HfCo6Zn5 (Cmmm)

The starting structure is a guess, made by putting other elements into a known structure and scaling its cell.

Method
PBEsol: plane-wave DFT (our DFT code), gave the structure
HSE06: hybrid DFT (our DFT code), at the PBEsol geometry
MACE-MPA-0: machine-learned potential, relaxed for itself
v2-sregTM: meta-GGA DFT (VASP), at the PBEsol geometry

Computing times, on virtual CPUs of a shared AMD EPYC server
Method | k-points | One run
PBEsol (our DFT code) | 9×9×6 | 88 s on 1 CPU
v2-sregTM (VASP) | 9×9×6 | not given
r2SCAN (VASP) | 9×9×6 | not given
HSE06 (our DFT code) | 9×9×6 | 58 s on 16 CPUs
MACE-MPA-0 | n/a | under 1 s on 1 CPU
One run is the wall time to compute the 12-atom cell from scratch, at fixed geometry with those k-points, plus any analysis of its bands, orbitals and charges, which differs between methods.

The properties listed below are for a state with no moment on Co. HSE06 tends to make a metal's bands too wide and its moments too large, so a GGA is often nearer to measurement. v2-sregTM is a simplified and regularised form of Tao and Mo's meta-GGA. The density of states is a broadened average over interpolated bands, and can be 20% or more from the value at the Fermi level itself.

Structure
The crystal is orthorhombic (Cmmm). Its primitive cell in extended XYZ format, in Å:
12
Lattice="2.0299 -6.0775 0 2.0299 6.0775 0 0 0 5.76" pbc="T T T"
Co 2.03 0 1.513
Co 2.03 0 4.247
Co 2.03 -4 1.479
Co 2.03 4 4.281
Co 2.03 4 1.479
Co 2.03 -4 4.281
Zn 0 0 2.88
Zn 2.03 -2.029 0
Zn 2.03 2.029 0
Zn 2.03 -2.008 2.88
Zn 2.03 2.008 2.88
Hf 0 0 0

Properties
Formation energy (eV/atom): PBEsol gives −0.094, MACE-MPA-0 gives −0.087
Volume per atom (Å³): PBEsol gives 11.84, MACE-MPA-0 gives 12.56
Bulk modulus (GPa): PBEsol gives 186, MACE-MPA-0 gives 164
Density of states within 0.4 eV of E_F (states/eV per atom): PBEsol gives 1.20, HSE06 gives 0.42, v2-sregTM gives 1.00
Shear modulus (GPa): PBEsol gives 79, MACE-MPA-0 gives 47
Debye temperature from elasticity (K): PBEsol gives 411, MACE-MPA-0 gives 320
Highest phonon at Γ (cm⁻¹): PBEsol gives 275, MACE-MPA-0 gives 254

It has no band gap in PBEsol, and the states at the Fermi level are mainly Co d. It has none in HSE06 either.

Stability
At 0 K, PBEsol finds no imaginary vibration at the zone centre.